Relaxed surfaces of Pb3Ti2O7 (Cmc21)

Miller indices refer to the conventional cell with roughly a = 21.2 Å, b = 5.5 Å, c = 5.6 Å. A slab's termination, or an adsorbate's site, needn't be the most stable one. Unless it was free, the lattice is the bulk crystal's, which may come from another functional.

A (100) slab (28 O, 12 Pb and 8 Ti atoms), relaxed in r2SCAN+rVV10:
48
Lattice="5.5684 0 0 0 5.638 0 0 0 32.8928" pbc="T T F"
Pb 1.264 0.48 7.367
O 1.094 2.785 7.389
Pb 4.304 3.299 7.367
O 4.474 5.604 7.389
O 2.953 1.634 9.126
O 2.616 4.453 9.126
Ti 4.165 0.247 9.233
Ti 1.403 3.066 9.233
O 0.225 1.21 9.347
O 5.343 4.029 9.347
O 1.465 2.796 11.236
O 4.103 5.615 11.236
Pb 1.378 0.353 11.272
Pb 4.19 3.172 11.272
O 0.069 1.366 13.14
O 5.5 4.185 13.14
Ti 4.159 0.238 13.227
Ti 1.41 3.057 13.227
O 2.81 1.487 13.308
O 2.758 4.306 13.308
Pb 1.288 0.405 15.107
O 1.18 2.784 15.147
Pb 4.281 3.224 15.107
O 4.388 5.603 15.147
O 3.964 2.784 17.746
O 1.604 5.603 17.746
Pb 4.072 0.405 17.785
Pb 1.497 3.224 17.785
O 0.026 1.487 19.585
O 5.542 4.306 19.585
Ti 1.375 0.238 19.666
Ti 4.194 3.057 19.666
O 2.853 1.366 19.753
O 2.715 4.185 19.753
Pb 4.162 0.353 21.62
Pb 1.406 3.172 21.62
O 4.249 2.796 21.657
O 1.319 5.615 21.657
O 3.01 1.21 23.546
O 2.559 4.029 23.546
Ti 1.381 0.247 23.66
Ti 4.187 3.066 23.66
O 0.168 1.634 23.767
O 5.4 4.453 23.767
Pb 4.048 0.48 25.526
O 3.878 2.785 25.504
Pb 1.52 3.299 25.526
O 1.69 5.604 25.504

A (110) slab (28 O, 12 Pb and 8 Ti atoms), relaxed in r2SCAN+rVV10:
48
Lattice="5.638 0 0 0 10.7655 0 0 0 26.588" pbc="T T F"
O 2.515 6.215 7.528
O 5.248 7.213 7.706
Pb 0.67 5.305 8.166
Ti 3.629 7.182 8.476
O 5.262 0.264 8.635
O 3.123 8.975 8.893
O 2.587 1.375 9.044
Pb 0.661 8.862 9.293
Ti 3.638 10.756 9.355
Pb 0.649 1.743 9.985
O 1.21 6.343 10.149
O 4.069 6.367 10.061
Pb 3.046 4.487 11.038
O 4.088 10.688 11.118
O 1.208 10.641 11.195
O 5.296 4.405 11.517
Ti 5.607 6.302 11.489
O 5.344 8.291 11.581
Pb 2.95 8.242 11.867
Ti 5.585 10.129 12.415
O 3.839 6.275 12.762
Pb 2.987 1.23 12.918
O 1.053 6.246 13.008
O 5.308 1.063 13.281
O 2.489 3.942 13.307
O 3.872 9.524 13.58
Pb 0.168 3.775 13.67
O 1.02 9.495 13.826
Ti 2.766 5.641 14.173
Pb 0.131 7.528 14.721
O 2.525 7.479 15.007
O 2.477 0.6 15.071
Ti 2.788 9.468 15.099
O 4.027 5.13 15.393
Pb 0.227 0.518 15.55
O 1.269 5.082 15.47
O 4.029 9.427 16.439
O 1.25 9.404 16.527
Pb 3.468 3.262 16.603
Ti 0.819 5.015 17.233
Pb 3.48 6.909 17.295
O 5.406 3.63 17.544
O 0.304 6.796 17.695
O 2.443 4.741 17.953
Ti 0.81 8.588 18.112
Pb 3.489 10.465 18.422
O 2.429 8.558 18.882
O 5.334 9.556 19.06

A (011) slab (84 O, 36 Pb and 24 Ti atoms), relaxed in r2SCAN+rVV10 with the first 60 atoms held:
144
Lattice="7.9243 0 0 0 20.7984 0 0 0 26.5571" pbc="T T F"
Pb 7.411 3.855 11.248
O 6.869 6.502 11.167
Ti 3.244 8.416 11.217
Ti 7.23 8.416 11.193
Ti 3.244 12.382 11.217
Ti 7.23 12.382 11.193
O 6.869 14.296 11.167
Pb 7.411 16.943 11.248
Pb 3.336 0 11.312
Pb 7.326 0 11.283
Pb 3.302 3.855 11.397
Pb 3.302 16.943 11.397
O 1.257 3.897 12.837
O 1.257 16.902 12.837
O 5.13 0 12.94
O 3.128 1.888 12.923
O 3.128 18.91 12.923
O 6.978 8.511 13.036
O 6.978 12.288 13.036
O 1.053 0 13.057
O 7.11 2.06 13.104
O 4.912 3.897 13.148
O 3.198 8.339 13.054
O 3.198 12.459 13.054
O 4.912 16.902 13.148
O 7.11 18.738 13.104
Ti 1.288 1.983 13.198
Ti 5.274 1.983 13.174
Pb 5.454 6.544 13.229
Pb 5.454 14.255 13.229
Ti 1.288 18.816 13.198
Ti 5.274 18.816 13.174
Pb 1.38 10.399 13.293
Pb 5.37 10.399 13.264
Pb 1.345 6.544 13.378
Pb 1.345 14.255 13.378
O 7.225 6.502 14.818
O 7.225 14.296 14.818
O 1.171 8.511 14.904
O 3.173 10.399 14.921
O 1.171 12.288 14.904
O 5.022 1.888 15.017
O 1.241 2.06 15.035
O 7.021 10.399 15.038
O 1.241 18.738 15.035
O 5.022 18.91 15.017
O 2.956 6.502 15.129
O 5.154 8.339 15.085
O 5.154 12.459 15.085
O 2.956 14.296 15.129
Pb 3.413 0 15.245
Pb 3.498 3.855 15.21
Ti 3.317 8.416 15.155
Ti 7.255 8.416 15.179
Ti 3.317 12.382 15.155
Ti 7.255 12.382 15.179
Pb 3.498 16.943 15.21
Pb 7.347 0 15.274
Pb 7.313 3.855 15.359
Pb 7.313 16.943 15.359
Pb 7.444 0 7.011
O 0.633 1.979 7.283
Pb 7.633 3.955 7.308
Pb 7.633 16.844 7.308
O 0.633 18.819 7.283
O 5.922 2.955 8.285
O 5.922 17.844 8.285
O 5.547 0 8.7
O 0.737 0 8.95
O 3.168 1.915 8.914
O 3.168 18.884 8.914
Ti 4.981 1.758 9.144
Ti 1.35 1.913 9.074
O 2.999 8.475 9.128
O 2.999 12.323 9.128
Ti 1.35 18.885 9.074
Ti 4.981 19.041 9.144
O 0.819 3.747 9.203
O 7.019 8.37 9.185
Pb 1.693 10.399 9.165
Pb 5.71 10.399 9.192
O 7.019 12.429 9.185
O 0.819 17.052 9.203
Pb 1.52 6.826 9.314
Pb 1.52 13.973 9.314
Pb 5.379 6.816 9.4
Pb 5.379 13.983 9.4
O 1.011 1.821 10.936
O 5.211 1.993 10.916
O 3.16 6.456 10.919
O 3.16 14.342 10.919
O 5.211 18.805 10.916
O 1.011 18.977 10.936
O 5.078 8.498 10.97
O 7.088 10.399 11.006
O 5.078 12.301 10.97
O 1.146 8.259 11.104
O 2.922 10.399 11.096
O 1.146 12.54 11.104
O 5.313 3.945 16.708
O 5.313 16.854 16.708
O 7.133 1.837 16.769
O 7.133 18.961 16.769
O 1.204 0 16.931
O 7.21 8.411 17.033
O 3.135 8.588 17.031
O 3.135 12.21 17.031
O 7.21 12.387 17.033
O 5.11 0 17.135
O 3.206 2.11 17.055
O 3.206 18.688 17.055
Ti 1.376 1.957 17.24
O 0.832 3.901 17.238
O 0.832 16.898 17.238
Ti 1.376 18.842 17.24
Ti 5.252 1.995 17.276
Ti 5.252 18.804 17.276
Pb 1.435 6.321 17.375
Pb 1.298 10.399 17.405
Pb 5.358 10.399 17.376
Pb 1.435 14.478 17.375
Pb 5.234 6.293 17.481
Pb 5.234 14.506 17.481
O 3.242 6.567 18.775
O 3.242 14.232 18.775
Pb 7.278 0 18.92
Ti 3.316 8.448 18.87
Ti 7.294 8.356 18.899
Ti 3.316 12.351 18.87
Ti 7.294 12.442 18.899
O 0.933 1.822 18.989
O 5.719 2.276 18.953
O 7.039 6.547 18.951
O 1.195 8.381 19.05
O 5.144 8.518 18.994
O 7.165 10.399 18.954
O 5.144 12.28 18.994
O 1.195 12.418 19.05
O 7.039 14.251 18.951
O 5.719 18.522 18.953
O 0.933 18.977 18.989
O 3.076 10.399 19.077
Pb 7.53 3.637 19.274
Pb 7.53 17.161 19.274

A (001) slab (56 O, 24 Pb and 16 Ti atoms), relaxed in r2SCAN+rVV10 with the first 40 atoms held:
96
Lattice="10.7655 0 0 2.8802 10.7579 0 0 0 25.976" pbc="T T F"
O 4.068 0.126 11.455
O 0.381 1.424 11.464
O 7.305 2.141 11.455
O 5.508 5.505 11.455
O 1.821 6.803 11.464
O 8.745 7.52 11.455
Ti 2.28 0.849 11.73
Ti 9.214 1.874 11.73
Ti 3.72 6.227 11.73
Ti 10.655 7.253 11.73
Pb 4.831 3.138 11.897
Pb 1.085 4.053 11.862
Pb 8.148 5.132 11.897
Pb 6.271 8.517 11.897
Pb 2.525 9.432 11.862
Pb 9.588 10.511 11.897
O 8.921 0.412 12.846
O 3.244 4.814 12.846
O 10.361 5.791 12.846
O 4.684 10.193 12.846
O 2.701 2.123 12.988
O 9.486 3.188 12.988
O 4.141 7.502 12.988
O 10.927 8.567 12.988
O 4.901 3.238 14.274
O 1.059 3.955 14.283
O 8.138 5.253 14.274
O 6.341 8.617 14.274
O 2.499 9.334 14.283
O 9.578 10.632 14.274
Ti 2.991 3.505 14.549
Ti 9.926 4.53 14.549
Ti 4.431 8.884 14.549
Ti 11.366 9.909 14.549
Pb 4.057 0.247 14.716
Pb 0.355 1.326 14.681
Pb 7.374 2.241 14.716
Pb 5.497 5.626 14.716
Pb 1.795 6.704 14.681
Pb 8.814 7.62 14.716
O 9.14 5.188 7.846
O 2.897 1.843 7.867
O 10.749 8.323 7.885
O 5.478 8.975 7.871
O 1.293 4.195 8.535
O 13.213 9.633 8.514
Pb 8.908 7.381 8.599
Pb 3.965 0.037 8.668
O 6.817 0.02 8.782
Ti 11.225 9.74 8.936
Pb 10.997 1.291 9.024
Ti 3.058 3.242 8.952
Ti 10.289 4.555 9.004
Pb 1.87 6.668 8.973
Ti 4.168 9.064 9.005
Pb 7.296 2.189 9.085
O 4.968 3.298 9.059
Pb 5.464 5.512 9.176
O 3.369 5.172 9.933
O 9.043 0.723 10.016
O 10.503 6.139 9.962
O 4.732 10.54 9.975
O 9.57 3.392 10.218
O 4.204 7.675 10.211
O 2.685 2.413 10.481
O 11.036 8.835 10.477
O 9.069 0.585 15.622
O 3.199 5.052 15.612
O 10.309 6.038 15.716
O 4.848 10.376 15.712
O 2.883 2.212 15.834
O 10.808 8.736 15.84
O 9.456 3.391 15.866
O 4.271 7.658 15.869
O 7.377 1.976 17.07
O 5.359 5.371 17.072
O 11.086 1.413 17.368
O 1.865 6.782 17.361
Ti 1.701 0.204 17.477
Ti 9.028 1.223 17.52
Ti 3.541 5.566 17.507
Ti 10.83 6.416 17.481
Pb 9.629 9.701 17.528
Pb 4.396 2.465 17.561
Pb 8.235 4.146 17.721
Pb 5.662 7.702 17.725
O 3.127 0.787 18.319
O 2.991 4.066 18.291
O 10.573 4.879 18.343
O 9.885 7.654 18.315
O 4.048 9.472 18.318
O 11.575 10.391 18.294
O 9.242 2.518 18.857
O 4.02 6.801 18.857
Pb 11.47 3.034 19.122
Pb 2.339 8.351 19.12

A (113) slab (84 O, 36 Pb and 24 Ti atoms), relaxed in r2SCAN+rVV10 with the first 55 atoms held:
144
Lattice="10.7655 0 0 -4.3203 17.0934 0 0 0 25.2705" pbc="T T F"
Pb 5.934 1.897 10.642
Pb 3.828 10.253 10.576
O -2.476 16.104 10.639
O -0.179 7.657 10.824
Pb 9.68 2.773 10.911
Pb 7.53 11.283 10.898
O 5.258 4.277 11.005
O 2.984 13.223 11.144
Pb 0.511 12.136 11.234
O 8.065 0.579 11.337
Pb 2.617 3.779 11.3
O 6.04 9.319 11.254
O 8.944 5.499 11.442
O 6.826 13.897 11.39
Ti 7.045 4.869 11.503
Ti 4.894 13.384 11.493
O -1.077 10.241 11.576
O 1.279 1.584 11.688
O 2.021 6.18 11.67
Ti 0.111 5.837 11.842
Ti -2.04 14.352 11.831
O -0.253 15.125 11.809
O 7.522 3.166 12.091
O 5.166 11.729 12.247
Pb 2.388 15.331 12.35
O 0.405 4.088 12.413
Pb 4.494 6.975 12.417
O -1.619 12.734 12.598
Pb 8.24 7.851 12.685
Pb 6.09 16.361 12.672
O 3.818 9.355 12.779
O 5.865 1.207 12.919
Pb 3.391 0.12 13.008
O 4.6 14.396 13.028
O 6.624 5.656 13.111
Pb 1.177 8.857 13.074
O 9.707 1.882 13.164
O 7.504 10.577 13.216
Ti 7.774 1.368 13.267
Ti 5.605 9.946 13.278
O 0.581 11.258 13.444
O -2.517 15.319 13.351
O -0.161 6.662 13.463
Ti 0.84 2.337 13.605
O 2.628 3.11 13.583
Ti -1.329 10.915 13.616
O 6.082 8.244 13.865
O 3.726 16.807 14.021
Pb 5.268 3.316 14.124
O -1.035 9.166 14.187
Pb 3.054 12.053 14.191
O 1.261 0.719 14.372
Pb 8.97 4.346 14.447
Pb 6.8 12.929 14.459
O 2.377 14.433 14.553
O 6.637 3.689 7.017
O 4.496 12.275 7.017
Pb 10.24 0.622 7.371
Pb 7.822 9.124 7.389
O 1.765 5.197 7.509
O -0.266 13.471 7.523
O 9.718 3.722 7.58
O 7.482 12.411 7.627
Pb 3.209 1.693 7.732
Pb 1.092 10.477 7.851
Ti 7.982 3.205 8.035
Ti 5.787 11.777 8.041
O 4.617 15.933 7.984
O 1.731 0.111 8.052
O 6.607 7.272 8.052
Ti 0.643 4.158 8.312
O 0.125 8.53 8.3
Ti -1.528 12.676 8.34
Pb 5.531 5.195 8.365
O 5.974 9.941 8.481
Pb 3.374 13.93 8.452
O 8.034 1.468 8.619
O -0.92 10.968 8.733
O 1.514 2.647 8.923
Pb 8.869 6.37 9.222
Pb 1.841 7.006 9.193
Pb 6.702 14.906 9.197
O 7.497 4.276 9.478
Pb -0.188 15.674 9.454
O 10.429 0.509 9.64
O 8.336 8.801 9.554
O 5.231 12.664 9.568
O 2.241 16.156 9.608
Ti 3.915 16.773 9.645
Ti 6.045 8.168 9.72
O 0.329 5.142 9.824
O 3.537 1.028 9.85
O 4.275 7.886 9.921
Ti 1.53 0.695 10.011
Ti -0.588 9.231 9.998
O -1.645 13.574 9.955
O 1.267 10.145 10.116
O 4.721 15.212 10.461
O 6.645 6.659 10.627
Pb 2.114 5.411 14.715
O 8.383 6.813 14.826
Pb -0.211 14.12 14.809
O 7.389 2.338 14.891
O 5.11 10.639 15.014
Ti 4.283 14.921 15.038
O 6.077 15.52 14.982
Ti 6.578 6.399 15.115
O 0.367 3.208 15.208
O 4.564 5.844 15.222
O -0.935 16.395 15.242
O 1.136 8.176 15.34
O -1.593 11.646 15.311
Ti -0.565 7.351 15.412
O 4.685 13.18 15.448
Ti -2.811 15.902 15.416
O 6.968 4.756 15.771
O -2.398 14.203 15.958
Pb 2.228 17.058 16.006
O -0.067 5.73 16.144
Pb 4.443 8.54 16.13
Pb 2.435 1.591 16.475
Pb 0.192 10.095 16.532
O 6.344 7.487 16.594
Ti 7.427 2.958 16.714
O 3.633 15.447 16.701
O 2.219 4.338 16.801
O -1.197 8.387 16.834
Ti 5.196 11.542 16.761
Ti 0.254 3.919 16.872
O 6.824 12.347 16.931
O -3.197 16.879 16.939
Ti -1.897 12.442 16.951
O -0.125 13.141 17.021
O 5.631 3.003 17.131
O 9.103 3.748 17.07
O 7.964 1.267 17.238
O 3.431 11.89 17.294
Pb 4.441 4.935 17.351
O 5.551 9.97 17.58
Pb 2.225 13.648 17.672
O 0.596 2.373 17.84
O -1.776 10.965 17.934
Pb 10.064 0.554 18.078
Pb 7.684 8.934 18.054

A (111) slab (42 O, 18 Pb and 12 Ti atoms), relaxed in r2SCAN+rVV10 with the first 24 atoms held:
72
Lattice="7.9243 0 0 1.9565 10.5862 0 0 0 25.8677" pbc="T T F"
Pb 3.399 2.82 11.242
Pb 7.215 2.793 11.388
O 7.127 5.494 11.352
O 2.857 5.436 11.657
O 8.997 7.451 11.812
O 5.055 7.248 11.958
Ti 3.219 7.311 12.041
Ti 7.157 7.307 12.065
O 3.075 9.303 12.183
O 6.922 9.281 12.297
O 7.041 0.575 12.519
O 3.099 0.709 12.729
Ti 1.263 0.621 12.783
Ti 5.201 0.616 12.807
O 5.17 2.564 12.81
O 0.901 2.506 13.116
Pb 1.443 5.091 13.691
Pb 5.258 5.063 13.837
O 7.111 6.887 13.855
O 2.967 7.059 13.869
Pb 9.283 8.871 14.447
Pb 5.293 8.866 14.475
O 1.01 0.183 14.576
O 5.154 0.348 14.626
Pb 3.123 3.696 7.343
Pb 7.073 3.614 7.385
O 3.074 6.022 7.948
O 6.995 5.996 8.112
O 5.032 7.994 8.079
O 8.975 7.964 8.181
Ti 3.215 7.835 8.26
Ti 7.143 7.926 8.282
O 7.018 10.018 8.36
O 1.137 3.266 8.458
O 3.064 10.043 8.501
O 3.105 1.498 8.613
O 7.046 1.522 8.641
O 5.055 3.288 8.571
Ti 1.214 1.218 8.9
Ti 5.139 1.178 8.852
Pb 5.304 5.736 9.698
Pb 1.199 5.772 9.772
O 3.112 7.712 10.052
O 6.926 7.851 10.054
Pb 5.201 9.543 10.393
Pb 9.205 9.518 10.438
O 4.988 1.06 10.655
O 1.193 1.214 10.728
Pb 7.313 2.158 15.046
Pb 3.282 2.186 15.118
O 3.044 4.629 15.48
O 6.748 4.625 15.616
O 5.051 6.656 15.741
O 9.039 6.42 15.958
Ti 7.153 6.644 16.048
Ti 3.211 6.685 16.036
O 7.029 8.513 16.181
O 2.952 8.515 16.29
O 5.113 10.424 16.479
O 1.305 2.018 16.576
O 9.084 10.555 16.596
Ti 1.27 0.171 16.707
Ti 5.22 0.219 16.708
O 5.014 2.001 16.761
Pb 1.467 4.585 17.374
Pb 5.335 4.565 17.499
O 3.242 6.05 17.741
O 6.925 6.241 17.787
Pb 5.363 8.721 18.161
Pb 9.251 8.849 18.219
O 7.116 10.105 18.409
O 3.174 10.201 18.411
